Relaxed structures from a DFT study of the bcc Mo(110) / fcc Al(111) junction

They can include metastable forms and reference structures, such as a clean host or a free molecule. Learned potentials proposed many of the starting structures, and made any amorphous part.

The stack (Al65Mo65), relaxed in r2SCAN under constraints:
130
Lattice="7.5956 0 0 -2.6208 11.9219 0 0 0 34" pbc="T T F"
Mo 3.798 0 6.5
Mo 1.259 0.917 6.5
Mo 6.316 1.834 6.5
Mo 3.777 2.751 6.5
Mo 1.239 3.668 6.5
Mo 6.295 4.585 6.5
Mo 3.757 5.502 6.5
Mo 1.218 6.419 6.5
Mo -1.321 7.337 6.5
Mo 3.736 8.254 6.5
Mo 1.197 9.171 6.5
Mo -1.341 10.088 6.5
Mo 3.716 11.005 6.5
Mo 0 0 8.733
Mo 5.057 0.917 8.733
Mo 2.518 1.834 8.733
Mo -0.021 2.751 8.733
Mo 5.036 3.668 8.733
Mo 2.498 4.585 8.733
Mo -0.041 5.502 8.733
Mo 5.016 6.419 8.733
Mo 2.477 7.337 8.733
Mo -0.062 8.254 8.733
Mo 4.995 9.171 8.733
Mo 2.457 10.088 8.733
Mo -0.082 11.005 8.733
Mo 3.797 0.004 10.973
Mo 1.259 0.921 10.973
Mo 6.314 1.838 10.973
Mo 3.777 2.752 10.976
Mo 1.24 3.667 10.976
Mo 6.295 4.584 10.973
Mo 3.758 5.499 10.973
Mo 1.219 6.416 10.972
Mo -1.32 7.335 10.968
Mo 3.736 8.253 10.966
Mo 1.198 9.171 10.969
Mo -1.341 10.091 10.967
Mo 3.714 11.009 10.968
Mo 7.592 0.009 13.19
Mo 5.049 0.921 13.206
Mo 2.519 1.836 13.216
Mo -0.017 2.756 13.203
Mo 5.035 3.668 13.209
Mo 2.502 4.583 13.215
Mo -0.033 5.502 13.201
Mo 5.016 6.419 13.193
Mo 2.476 7.335 13.197
Mo -0.057 8.253 13.192
Mo 4.991 9.176 13.179
Mo 2.448 10.092 13.193
Mo -0.082 11.008 13.199
Mo 1.246 0.904 15.421
Mo 6.313 1.839 15.41
Mo 1.249 3.66 15.444
Mo 6.306 4.595 15.406
Mo 3.781 5.519 15.427
Mo 1.233 6.415 15.433
Mo -1.318 7.344 15.383
Mo 3.746 8.272 15.384
Mo 1.189 9.161 15.421
Mo -1.357 10.084 15.382
Mo 3.709 11.014 15.389
Mo 1.16 11.908 15.448
Mo 3.783 2.75 15.459
Al 2.66 7.289 17.535
Al 2.507 10.065 17.521
Al 5.096 0.891 17.569
Al 2.555 1.64 17.59
Al 0.056 2.568 17.593
Al 5.183 3.619 17.599
Al 2.668 4.481 17.577
Al 0.117 5.256 17.584
Al 5.216 6.345 17.597
Al 0.045 7.974 17.567
Al 5.077 9.078 17.565
Al -0.1 10.739 17.585
Al 4.98 11.801 17.586
Al 3.856 2.391 19.91
Al 4.312 5.118 19.939
Al 6.071 0.524 20.025
Al 1.124 1.454 19.965
Al 6.548 3.308 20.004
Al 1.592 4.221 20.003
Al -0.555 6.102 20.015
Al 4.898 7.862 20.003
Al -2.04 10.613 19.983
Al 0.724 11.599 19.975
Al 2.16 6.968 20.09
Al 0.076 8.867 20.054
Al 2.83 9.701 20.099
Al 0.024 0.26 22.314
Al 2.74 1.178 22.277
Al 5.444 2.096 22.284
Al 0.571 3.001 22.304
Al 3.282 3.912 22.273
Al 5.981 4.846 22.28
Al 1.099 5.75 22.317
Al 3.831 6.663 22.307
Al -1.054 7.605 22.299
Al 1.669 8.516 22.333
Al 4.42 9.431 22.328
Al -0.461 10.366 22.304
Al 2.262 11.276 22.314
Al 4.319 0.881 24.595
Al 7.039 1.798 24.595
Al 2.163 2.715 24.595
Al 4.883 3.632 24.595
Al 0.007 4.549 24.595
Al 2.727 5.466 24.595
Al 5.447 6.383 24.595
Al 0.571 7.301 24.595
Al 3.291 8.218 24.595
Al -1.585 9.135 24.595
Al 1.135 10.052 24.595
Al 3.855 10.969 24.595
Al -1.021 11.886 24.595
Al 5.943 0.58 26.894
Al 1.068 1.497 26.894
Al 3.787 2.414 26.894
Al 6.507 3.331 26.894
Al 1.631 4.248 26.894
Al 4.351 5.166 26.894
Al -0.525 6.083 26.894
Al 2.195 7 26.894
Al 4.915 7.917 26.894
Al 0.039 8.834 26.894
Al 2.759 9.751 26.894
Al -2.117 10.668 26.894
Al 0.603 11.585 26.894

The stack (Al65Mo65), relaxed in r2SCAN under constraints:
130
Lattice="7.5956 0 0 -2.6208 11.9219 0 0 0 34" pbc="T T F"
Mo 3.798 0 6.5
Mo 1.259 0.917 6.5
Mo 6.316 1.834 6.5
Mo 3.777 2.751 6.5
Mo 1.239 3.668 6.5
Mo 6.295 4.585 6.5
Mo 3.757 5.502 6.5
Mo 1.218 6.419 6.5
Mo -1.321 7.337 6.5
Mo 3.736 8.254 6.5
Mo 1.197 9.171 6.5
Mo -1.341 10.088 6.5
Mo 3.716 11.005 6.5
Mo 0 0 8.733
Mo 5.057 0.917 8.733
Mo 2.518 1.834 8.733
Mo -0.021 2.751 8.733
Mo 5.036 3.668 8.733
Mo 2.498 4.585 8.733
Mo -0.041 5.502 8.733
Mo 5.016 6.419 8.733
Mo 2.477 7.337 8.733
Mo -0.062 8.254 8.733
Mo 4.995 9.171 8.733
Mo 2.457 10.088 8.733
Mo -0.082 11.005 8.733
Mo 3.799 0.002 10.974
Mo 1.259 0.918 10.973
Mo 6.317 1.832 10.975
Mo 3.779 2.748 10.974
Mo 1.24 3.666 10.97
Mo 6.297 4.582 10.969
Mo 3.758 5.499 10.969
Mo 1.219 6.42 10.965
Mo -1.321 7.338 10.965
Mo 3.737 8.256 10.969
Mo 1.198 9.175 10.968
Mo -1.342 10.093 10.969
Mo 3.716 11.007 10.974
Mo 7.592 0.001 13.208
Mo 5.062 0.916 13.216
Mo 2.526 1.835 13.202
Mo -0.019 2.749 13.201
Mo 5.041 3.664 13.205
Mo 2.506 4.583 13.193
Mo -0.042 5.503 13.182
Mo 5.012 6.419 13.189
Mo 2.481 7.337 13.189
Mo -0.065 8.261 13.179
Mo 4.987 9.175 13.196
Mo 2.458 10.09 13.205
Mo -0.082 11.011 13.194
Mo 1.266 0.922 15.407
Mo 6.337 1.84 15.447
Mo 3.796 2.744 15.438
Mo 1.253 3.678 15.393
Mo 6.318 4.602 15.401
Mo 3.764 5.494 15.418
Mo 1.215 6.422 15.371
Mo -1.317 7.349 15.377
Mo 3.723 8.238 15.427
Mo 1.182 9.159 15.393
Mo -1.346 10.092 15.396
Mo 1.177 11.908 15.43
Mo 3.709 10.992 15.455
Al 5.142 6.378 17.512
Al 5.02 9.146 17.536
Al 5.158 0.758 17.581
Al 2.642 1.618 17.588
Al 0.174 2.693 17.6
Al 5.242 3.588 17.558
Al 2.658 4.316 17.575
Al 0.124 5.422 17.573
Al 2.521 7.054 17.567
Al -0.031 8.153 17.569
Al 2.444 9.843 17.59
Al -0.052 10.858 17.585
Al -2.533 11.886 17.582
Al 6.61 1.486 19.911
Al 3.535 10.688 19.922
Al 3.897 0.571 19.978
Al 1.722 2.436 19.999
Al 4.389 3.335 20.041
Al -0.479 4.218 19.967
Al 2.278 5.221 20.034
Al 0.165 6.968 20.008
Al 2.934 7.972 20.025
Al 0.781 9.725 19.966
Al -1.358 11.568 20.006
Al 5.021 6.073 20.112
Al -1.907 8.803 20.061
Al 5.549 0.279 22.269
Al 0.651 1.205 22.277
Al 3.368 2.111 22.307
Al 6.085 3.021 22.286
Al 1.192 3.959 22.286
Al 3.909 4.868 22.325
Al -0.941 5.782 22.321
Al 1.774 6.723 22.306
Al 4.498 7.636 22.327
Al -0.351 8.546 22.325
Al 2.365 9.473 22.292
Al 5.08 10.384 22.295
Al 0.215 11.289 22.306
Al 2.258 0.913 24.596
Al 4.978 1.83 24.596
Al 0.102 2.747 24.596
Al 2.822 3.664 24.596
Al 5.542 4.581 24.596
Al 0.666 5.498 24.596
Al 3.386 6.415 24.596
Al -1.49 7.332 24.596
Al 1.23 8.25 24.596
Al 3.95 9.167 24.596
Al -0.926 10.084 24.596
Al 1.793 11.001 24.596
Al 4.513 11.918 24.596
Al 3.882 0.612 26.895
Al 6.602 1.529 26.895
Al 1.726 2.446 26.895
Al 4.446 3.363 26.895
Al -0.43 4.28 26.895
Al 2.29 5.197 26.895
Al 5.01 6.115 26.895
Al 0.134 7.032 26.895
Al 2.854 7.949 26.895
Al 5.574 8.866 26.895
Al 0.698 9.783 26.895
Al 3.417 10.7 26.895
Al -1.458 11.617 26.895

The stack (Al65Mo65), relaxed in r2SCAN under constraints:
130
Lattice="7.5956 0 0 -2.6208 11.9219 0 0 0 34" pbc="T T F"
Mo 3.798 0 6.5
Mo 1.259 0.917 6.5
Mo 6.316 1.834 6.5
Mo 3.777 2.751 6.5
Mo 1.239 3.668 6.5
Mo 6.295 4.585 6.5
Mo 3.757 5.502 6.5
Mo 1.218 6.419 6.5
Mo -1.321 7.337 6.5
Mo 3.736 8.254 6.5
Mo 1.197 9.171 6.5
Mo -1.341 10.088 6.5
Mo 3.716 11.005 6.5
Mo 0 0 8.733
Mo 5.057 0.917 8.733
Mo 2.518 1.834 8.733
Mo -0.021 2.751 8.733
Mo 5.036 3.668 8.733
Mo 2.498 4.585 8.733
Mo -0.041 5.502 8.733
Mo 5.016 6.419 8.733
Mo 2.477 7.337 8.733
Mo -0.062 8.254 8.733
Mo 4.995 9.171 8.733
Mo 2.457 10.088 8.733
Mo -0.082 11.005 8.733
Mo 1.257 0.919 10.964
Mo 6.313 1.837 10.966
Mo 3.775 2.753 10.971
Mo 1.237 3.67 10.97
Mo 6.292 4.587 10.971
Mo 3.755 5.501 10.975
Mo 1.217 6.417 10.973
Mo -1.323 7.333 10.97
Mo 3.736 8.248 10.971
Mo 1.197 9.165 10.969
Mo -1.343 10.084 10.965
Mo 3.714 11.002 10.965
Mo 1.176 11.92 10.967
Mo 7.587 0.001 13.176
Mo 5.047 0.916 13.191
Mo 2.516 1.835 13.193
Mo -0.028 2.755 13.185
Mo 5.026 3.668 13.204
Mo 2.497 4.585 13.21
Mo -0.042 5.503 13.197
Mo 5.011 6.414 13.207
Mo 2.481 7.331 13.21
Mo -0.057 8.249 13.193
Mo 4.991 9.165 13.19
Mo 2.455 10.082 13.193
Mo -0.08 11.001 13.183
Mo 1.243 0.91 15.37
Mo 6.305 1.835 15.389
Mo 3.756 2.73 15.443
Mo 1.221 3.652 15.406
Mo 6.289 4.585 15.405
Mo 1.222 6.407 15.428
Mo -1.31 7.344 15.398
Mo 3.757 8.26 15.432
Mo 1.204 9.16 15.417
Mo -1.338 10.094 15.371
Mo 3.722 11.013 15.387
Mo 1.163 11.906 15.408
Mo 3.758 5.493 15.46
Al 5.076 0.877 17.51
Al 2.606 10.002 17.519
Al -2.562 11.889 17.55
Al 2.475 1.589 17.584
Al -0.036 2.679 17.567
Al 5.052 3.657 17.56
Al 2.504 4.382 17.586
Al 0.017 5.357 17.582
Al 5.15 6.417 17.586
Al 2.614 7.196 17.568
Al 0.08 8.04 17.583
Al 5.184 9.16 17.583
Al 0.006 10.757 17.566
Al 3.341 2.622 19.93
Al 3.833 5.337 19.879
Al 4.301 8.06 19.931
Al 0.592 1.632 19.982
Al 6.079 3.482 20.009
Al 1.129 4.406 19.978
Al -1.047 6.257 19.977
Al 1.598 7.184 20.019
Al -0.548 9.044 19.986
Al 4.909 10.8 20.009
Al 0.087 11.809 20.017
Al 5.467 0.743 20.094
Al 2.173 9.936 20.095
Al 7.047 0.458 22.32
Al 2.17 1.39 22.288
Al 4.885 2.306 22.293
Al 0.027 3.209 22.303
Al 2.748 4.124 22.264
Al 5.445 5.044 22.261
Al 0.569 5.953 22.293
Al 3.287 6.858 22.268
Al -1.613 7.792 22.26
Al 1.098 8.706 22.305
Al 3.837 9.61 22.302
Al -1.045 10.551 22.284
Al 1.672 11.472 22.317
Al 1.039 0.16 24.58
Al 3.759 1.077 24.58
Al 6.479 1.994 24.58
Al 1.603 2.911 24.58
Al 4.323 3.828 24.58
Al -0.553 4.745 24.58
Al 2.167 5.662 24.58
Al 4.886 6.579 24.58
Al 0.011 7.496 24.58
Al 2.73 8.414 24.58
Al 5.45 9.331 24.58
Al 0.574 10.248 24.58
Al 3.294 11.165 24.58
Al 5.383 0.776 26.879
Al 0.507 1.693 26.879
Al 3.227 2.61 26.879
Al 5.947 3.527 26.879
Al 1.071 4.444 26.879
Al 3.791 5.361 26.879
Al -1.085 6.278 26.879
Al 1.635 7.196 26.879
Al 4.354 8.113 26.879
Al -0.521 9.03 26.879
Al 2.198 9.947 26.879
Al 4.918 10.864 26.879
Al 0.042 11.781 26.879

The stack (Al64Mo65), relaxed in r2SCAN under constraints:
129
Lattice="7.5956 0 0 -2.6208 11.9219 0 0 0 34" pbc="T T F"
Mo 3.798 0 6.5
Mo 1.259 0.917 6.5
Mo 6.316 1.834 6.5
Mo 3.777 2.751 6.5
Mo 1.239 3.668 6.5
Mo 6.295 4.585 6.5
Mo 3.757 5.502 6.5
Mo 1.218 6.419 6.5
Mo -1.321 7.337 6.5
Mo 3.736 8.254 6.5
Mo 1.197 9.171 6.5
Mo -1.341 10.088 6.5
Mo 3.716 11.005 6.5
Mo 0 0 8.733
Mo 5.057 0.917 8.733
Mo 2.518 1.834 8.733
Mo -0.021 2.751 8.733
Mo 5.036 3.668 8.733
Mo 2.498 4.585 8.733
Mo -0.041 5.502 8.733
Mo 5.016 6.419 8.733
Mo 2.477 7.337 8.733
Mo -0.062 8.254 8.733
Mo 4.995 9.171 8.733
Mo 2.457 10.088 8.733
Mo -0.082 11.005 8.733
Mo 1.259 0.913 10.978
Mo 6.317 1.83 10.968
Mo 3.779 2.746 10.966
Mo 1.243 3.662 10.969
Mo 6.298 4.584 10.961
Mo 3.756 5.504 10.96
Mo 1.221 6.419 10.964
Mo -1.319 7.34 10.964
Mo 3.734 8.263 10.969
Mo 1.199 9.176 10.97
Mo -1.342 10.092 10.972
Mo 3.716 11.009 10.976
Mo 1.176 11.92 10.978
Mo 7.594 0 13.212
Mo 5.048 0.915 13.204
Mo 2.509 1.825 13.221
Mo -0.013 2.752 13.191
Mo 5.034 3.668 13.17
Mo 2.493 4.579 13.192
Mo -0.027 5.498 13.183
Mo 5.019 6.423 13.167
Mo 2.477 7.341 13.186
Mo -0.052 8.253 13.184
Mo 4.997 9.18 13.196
Mo 2.462 10.104 13.226
Mo -0.079 11.004 13.218
Mo 1.261 0.919 15.448
Mo 6.315 1.845 15.357
Mo 3.804 2.782 15.396
Mo 6.303 4.596 15.354
Mo 3.776 5.524 15.356
Mo 1.225 6.407 15.42
Mo -1.321 7.318 15.365
Mo 3.739 8.26 15.393
Mo 1.184 9.147 15.407
Mo -1.364 10.068 15.405
Mo 3.774 0.004 15.484
Mo 1.255 3.664 15.467
Mo 3.708 11.02 15.465
Al -0.03 5.313 17.535
Al 4.982 6.502 17.534
Al 2.375 7.544 17.547
Al -0.264 8.294 17.534
Al 5.242 0.916 17.565
Al 2.681 1.974 17.576
Al 0.051 2.35 17.57
Al 5.181 3.66 17.555
Al 2.636 4.78 17.563
Al 4.775 9.417 17.6
Al 2.118 10.234 17.597
Al -0.546 11.234 17.613
Al 1.455 1.241 19.895
Al 4.211 2.189 19.917
Al 4.744 4.97 19.937
Al 5.383 7.726 19.947
Al 1.058 11.371 19.915
Al 6.409 0.34 19.971
Al 6.888 3.154 19.982
Al 1.998 3.975 19.998
Al 2.64 6.728 20.044
Al 0.557 8.615 20.018
Al 3.236 9.506 19.972
Al -1.666 10.422 19.989
Al -0.1 5.898 20.084
Al 3.119 0.967 22.237
Al 5.84 1.891 22.244
Al 0.417 0.052 22.29
Al 0.952 2.789 22.273
Al 3.673 3.713 22.255
Al 6.373 4.643 22.277
Al 1.519 5.547 22.304
Al 4.25 6.48 22.284
Al -0.642 7.413 22.294
Al 2.106 8.318 22.298
Al 4.818 9.226 22.29
Al -0.044 10.153 22.265
Al 2.663 11.071 22.259
Al 4.723 0.678 24.57
Al -0.153 1.595 24.57
Al 2.567 2.512 24.57
Al 5.287 3.43 24.57
Al 0.411 4.347 24.57
Al 3.131 5.264 24.57
Al 5.851 6.181 24.57
Al 0.975 7.098 24.57
Al 3.695 8.015 24.57
Al -1.181 8.932 24.57
Al 1.539 9.849 24.57
Al 4.258 10.766 24.57
Al -0.617 11.683 24.57
Al 6.347 0.377 26.869
Al 1.471 1.295 26.869
Al 4.191 2.212 26.869
Al -0.685 3.129 26.869
Al 2.035 4.046 26.869
Al 4.755 4.963 26.869
Al -0.121 5.88 26.869
Al 2.599 6.797 26.869
Al 5.319 7.714 26.869
Al 0.443 8.631 26.869
Al 3.163 9.548 26.869
Al -1.713 10.465 26.869
Al 1.007 11.382 26.869

The stack (Al63Mo65), relaxed in r2SCAN under constraints:
128
Lattice="7.5956 0 0 -2.6208 11.9219 0 0 0 34" pbc="T T F"
Mo 3.798 0 6.5
Mo 1.259 0.917 6.5
Mo 6.316 1.834 6.5
Mo 3.777 2.751 6.5
Mo 1.239 3.668 6.5
Mo 6.295 4.585 6.5
Mo 3.757 5.502 6.5
Mo 1.218 6.419 6.5
Mo -1.321 7.337 6.5
Mo 3.736 8.254 6.5
Mo 1.197 9.171 6.5
Mo -1.341 10.088 6.5
Mo 3.716 11.005 6.5
Mo 0 0 8.733
Mo 5.057 0.917 8.733
Mo 2.518 1.834 8.733
Mo -0.021 2.751 8.733
Mo 5.036 3.668 8.733
Mo 2.498 4.585 8.733
Mo -0.041 5.502 8.733
Mo 5.016 6.419 8.733
Mo 2.477 7.337 8.733
Mo -0.062 8.254 8.733
Mo 4.995 9.171 8.733
Mo 2.457 10.088 8.733
Mo -0.082 11.005 8.733
Mo 3.799 0.003 10.968
Mo 1.257 0.923 10.966
Mo 6.318 1.836 10.972
Mo 3.777 2.75 10.974
Mo 1.237 3.669 10.974
Mo 6.296 4.584 10.966
Mo 3.76 5.501 10.966
Mo 1.223 6.417 10.971
Mo -1.319 7.338 10.964
Mo 3.734 8.254 10.968
Mo 1.2 9.17 10.963
Mo -1.342 10.09 10.964
Mo 3.716 11.009 10.972
Mo 7.593 0.007 13.197
Mo 5.066 0.93 13.222
Mo 2.523 1.839 13.206
Mo -0.019 2.753 13.207
Mo 5.036 3.663 13.192
Mo 2.493 4.577 13.208
Mo -0.029 5.513 13.198
Mo 5.017 6.423 13.185
Mo 2.481 7.336 13.201
Mo -0.061 8.25 13.184
Mo 4.98 9.163 13.201
Mo 2.46 10.091 13.191
Mo -0.079 11.011 13.166
Mo -1.342 10.091 15.345
Mo 1.246 0.916 15.391
Mo 1.237 3.682 15.443
Mo 6.294 4.592 15.353
Mo 3.789 5.521 15.361
Mo 1.238 6.413 15.448
Mo -1.303 7.356 15.413
Mo 3.73 8.252 15.447
Mo 1.191 9.164 15.359
Mo 3.718 11.009 15.428
Mo 1.164 11.901 15.388
Mo 6.313 1.848 15.452
Mo 3.764 2.746 15.459
Al 5.124 3.714 17.55
Al 2.581 4.931 17.548
Al 2.429 9.955 17.5
Al -0.175 10.967 17.521
Al 7.466 0.303 17.602
Al 4.777 0.959 17.576
Al 2.148 2.094 17.583
Al -0.069 5.167 17.567
Al 4.958 6.554 17.561
Al 0.257 7.969 17.559
Al 5.138 9.302 17.552
Al 3.707 2.59 19.838
Al 2.032 7.177 19.842
Al 6.425 3.516 19.939
Al 1.469 4.401 19.912
Al 4.179 5.319 19.885
Al -0.701 6.321 19.91
Al 4.729 8.086 19.941
Al -0.081 9.076 19.945
Al -2.198 10.839 19.932
Al 0.568 11.799 19.948
Al 5.91 0.759 19.983
Al 0.963 1.654 19.978
Al 2.664 9.928 20.089
Al 2.592 1.378 22.232
Al 5.285 2.306 22.228
Al 3.136 4.112 22.212
Al 5.851 5.052 22.204
Al 0.973 5.971 22.193
Al 3.671 6.859 22.235
Al -1.203 7.797 22.225
Al 1.515 8.694 22.247
Al 7.456 0.461 22.274
Al 0.427 3.221 22.264
Al 4.268 9.631 22.272
Al -0.622 10.55 22.25
Al 2.102 11.476 22.275
Al 1.453 0.168 24.535
Al 4.173 1.085 24.535
Al 6.893 2.002 24.535
Al 2.017 2.919 24.535
Al 4.737 3.836 24.535
Al -0.139 4.753 24.535
Al 2.58 5.67 24.535
Al 5.3 6.587 24.535
Al 0.424 7.504 24.535
Al 3.144 8.421 24.535
Al -1.732 9.338 24.535
Al 0.988 10.255 24.535
Al 3.708 11.172 24.535
Al 5.797 0.784 26.834
Al 0.921 1.701 26.834
Al 3.641 2.618 26.834
Al 6.361 3.535 26.834
Al 1.485 4.452 26.834
Al 4.204 5.369 26.834
Al -0.671 6.286 26.834
Al 2.048 7.203 26.834
Al 4.768 8.12 26.834
Al -0.108 9.037 26.834
Al 2.612 9.955 26.834
Al -2.264 10.872 26.834
Al 0.456 11.789 26.834

One of the parted halves (Mo65), relaxed in r2SCAN with the first 26 atoms held:
65
Lattice="7.5956 0 0 -2.6208 11.9219 0 0 0 34" pbc="T T F"
Mo 3.798 0 6.5
Mo 1.259 0.917 6.5
Mo 6.316 1.834 6.5
Mo 3.777 2.751 6.5
Mo 1.239 3.668 6.5
Mo 6.295 4.585 6.5
Mo 3.757 5.502 6.5
Mo 1.218 6.419 6.5
Mo -1.321 7.337 6.5
Mo 3.736 8.254 6.5
Mo 1.197 9.171 6.5
Mo -1.341 10.088 6.5
Mo 3.716 11.005 6.5
Mo 0 0 8.733
Mo 5.057 0.917 8.733
Mo 2.518 1.834 8.733
Mo -0.021 2.751 8.733
Mo 5.036 3.668 8.733
Mo 2.498 4.585 8.733
Mo -0.041 5.502 8.733
Mo 5.016 6.419 8.733
Mo 2.477 7.337 8.733
Mo -0.062 8.254 8.733
Mo 4.995 9.171 8.733
Mo 2.457 10.088 8.733
Mo -0.082 11.005 8.733
Mo 3.797 -0.001 10.966
Mo 1.259 0.917 10.966
Mo 6.316 1.834 10.966
Mo 3.777 2.751 10.966
Mo 1.238 3.668 10.966
Mo 6.295 4.585 10.966
Mo 3.756 5.502 10.966
Mo 1.218 6.419 10.966
Mo -1.321 7.336 10.966
Mo 3.736 8.253 10.966
Mo 1.197 9.17 10.966
Mo -1.342 10.087 10.966
Mo 3.715 11.004 10.966
Mo 7.595 0 13.21
Mo 5.056 0.917 13.21
Mo 2.518 1.833 13.21
Mo -0.021 2.751 13.21
Mo 5.036 3.668 13.21
Mo 2.497 4.585 13.21
Mo -0.042 5.502 13.21
Mo 5.015 6.419 13.21
Mo 2.477 7.336 13.21
Mo -0.062 8.253 13.21
Mo 4.995 9.17 13.21
Mo 2.456 10.087 13.21
Mo -0.083 11.005 13.21
Mo 3.796 0 15.337
Mo 1.258 0.916 15.338
Mo 6.315 1.833 15.337
Mo 3.777 2.75 15.338
Mo 1.238 3.667 15.337
Mo 6.294 4.585 15.337
Mo 3.755 5.502 15.337
Mo 1.217 6.419 15.337
Mo -1.321 7.336 15.338
Mo 3.736 8.252 15.338
Mo 1.197 9.17 15.337
Mo -1.342 10.087 15.337
Mo 3.714 11.004 15.337

One of the parted halves (Al65), relaxed in r2SCAN with the first 26 atoms held:
65
Lattice="7.5956 0 0 -2.6208 11.9219 0 0 0 34" pbc="T T F"
Al 1.039 0.16 24.58
Al 3.759 1.077 24.58
Al 6.479 1.994 24.58
Al 1.603 2.911 24.58
Al 4.323 3.828 24.58
Al -0.553 4.745 24.58
Al 2.167 5.662 24.58
Al 4.886 6.579 24.58
Al 0.011 7.496 24.58
Al 2.73 8.414 24.58
Al 5.45 9.331 24.58
Al 0.574 10.248 24.58
Al 3.294 11.165 24.58
Al 5.383 0.776 26.879
Al 0.507 1.693 26.879
Al 3.227 2.61 26.879
Al 5.947 3.527 26.879
Al 1.071 4.444 26.879
Al 3.791 5.361 26.879
Al -1.085 6.278 26.879
Al 1.635 7.196 26.879
Al 4.354 8.113 26.879
Al -0.521 9.03 26.879
Al 2.198 9.947 26.879
Al 4.918 10.864 26.879
Al 0.042 11.781 26.879
Al 1.088 0.132 17.647
Al 3.807 1.049 17.647
Al 6.527 1.966 17.647
Al 1.652 2.883 17.647
Al 4.371 3.8 17.647
Al -0.505 4.717 17.647
Al 2.215 5.634 17.647
Al 4.935 6.551 17.647
Al 0.059 7.469 17.648
Al 2.779 8.385 17.648
Al 5.498 9.302 17.647
Al 0.623 10.22 17.647
Al 3.343 11.137 17.647
Al 5.418 0.748 19.971
Al 0.543 1.665 19.971
Al 3.262 2.583 19.97
Al 5.983 3.499 19.971
Al 1.106 4.417 19.97
Al 3.826 5.334 19.971
Al -1.049 6.251 19.971
Al 1.67 7.167 19.97
Al 4.39 8.085 19.971
Al -0.486 9.002 19.97
Al 2.234 9.919 19.971
Al 4.953 10.836 19.97
Al 0.079 11.753 19.97
Al 7.027 0.454 22.275
Al 2.152 1.371 22.275
Al 4.871 2.288 22.275
Al -0.004 3.206 22.275
Al 2.715 4.122 22.275
Al 5.435 5.039 22.275
Al 0.559 5.957 22.275
Al 3.279 6.874 22.275
Al -1.597 7.791 22.275
Al 1.123 8.708 22.275
Al 3.843 9.625 22.275
Al -1.033 10.542 22.275
Al 1.686 11.459 22.275
